Relaxed crystal structures

NiCrO2 (P21/m), relaxed in r2SCAN:
{"group": "P2_1/m", "cell": {"a": 5.141, "b": 2.978, "c": 5.928, "beta": 106.98}, "sites": [["Ni", "2e", 0.193, 0.25, 0.0031], ["Cr", "2e", 0.7482, 0.25, 0.4908], ["O", "2e", 0.1362, 0.25, 0.6796], ["O", "2e", 0.3499, 0.25, 0.3272]]}

NiGaO2 (P21/m), relaxed in r2SCAN:
{"group": "P2_1/m", "cell": {"a": 5.09, "b": 2.958, "c": 5.999, "beta": 106.72}, "sites": [["Ni", "2e", 0.1964, 0.25, 0.0029], ["Ga", "2e", 0.7479, 0.25, 0.4918], ["O", "2e", 0.1393, 0.25, 0.6801], ["O", "2e", 0.3515, 0.25, 0.3267]]}

NiCoO2 (P21/m), relaxed in r2SCAN:
{"group": "P2_1/m", "cell": {"a": 4.842, "b": 2.822, "c": 5.851, "beta": 106.02}, "sites": [["Ni", "2e", 0.2185, 0.25, 0.0011], ["Co", "2e", 0.7499, 0.25, 0.4967], ["O", "2e", 0.139, 0.25, 0.6757], ["O", "2e", 0.3537, 0.25, 0.3268]]}

NiVO2 (P21/m), relaxed in r2SCAN:
{"group": "P2_1/m", "cell": {"a": 4.93, "b": 3.055, "c": 6.027, "beta": 107.09}, "sites": [["Ni", "2e", 0.201, 0.25, 0.0111], ["V", "2e", 0.7577, 0.25, 0.4842], ["O", "2e", 0.1491, 0.25, 0.6949], ["O", "2e", 0.345, 0.25, 0.3324]]}

NiCrO2 (C2/m), relaxed in r2SCAN:
{"group": "C2/m", "cell": {"a": 11.559, "b": 2.972, "c": 5.06, "beta": 98.63}, "sites": [["Ni", "4i", 0.2501, 0, 0.6998], ["Cr", "2a", 0, 0, 0], ["Cr", "2d", 0, 0.5, 0.5], ["O", "4i", 0.0895, 0, 0.6926], ["O", "4i", 0.4111, 0, 0.8037]]}

TiVO2 (R-3m), relaxed in r2SCAN:
{"group": "R-3m", "cell": {"a": 5.627, "c": 13.77}, "sites": [["Ti", "9e", 0.5, 0, 0], ["V", "9d", 0.5, 0, 0.5], ["O", "18h", 0.5025, 0.4975, 0.2476]]}

LiTcO2 (R-3m), relaxed in SCAN:
{"group": "R-3m", "cell": {"a": 2.744, "c": 15.918}, "sites": [["Li", "3a", 0, 0, 0], ["Tc", "3b", 0, 0, 0.5], ["O", "6c", 0, 0, 0.2525]]}
